Relaxed crystal structures

SrZrO3 (P63/mmc), relaxed in r2SCAN:
{"group": "P6_3/mmc", "cell": {"a": 5.904, "c": 14.728}, "sites": [["Sr", "2b", 0, 0, 0.25], ["Sr", "4f", "1/3", "2/3", 0.1247], ["Zr", "2a", 0, 0, 0], ["Zr", "4f", "1/3", "2/3", 0.6501], ["O", "6h", 0.5079, 0.0158, 0.25], ["O", "12k", 0.1602, 0.3204, 0.5867]]}

CaTiO3 (P63/mmc), relaxed in r2SCAN:
{"group": "P6_3/mmc", "cell": {"a": 5.48, "c": 13.647}, "sites": [["Ca", "2b", 0, 0, 0.25], ["Ca", "4f", "1/3", "2/3", 0.1221], ["Ti", "2a", 0, 0, 0], ["Ti", "4f", "1/3", "2/3", 0.6512], ["O", "6h", 0.5062, 0.0124, 0.25], ["O", "12k", 0.1624, 0.3248, 0.5849]]}

SrTiO3 (P63/mmc), relaxed in r2SCAN:
{"group": "P6_3/mmc", "cell": {"a": 5.575, "c": 13.743}, "sites": [["Sr", "2b", 0, 0, 0.25], ["Sr", "4f", "1/3", "2/3", 0.1039], ["Ti", "2a", 0, 0, 0], ["Ti", "4f", "1/3", "2/3", 0.6531], ["O", "6h", 0.5113, 0.0226, 0.25], ["O", "12k", 0.1644, 0.3288, 0.582]]}
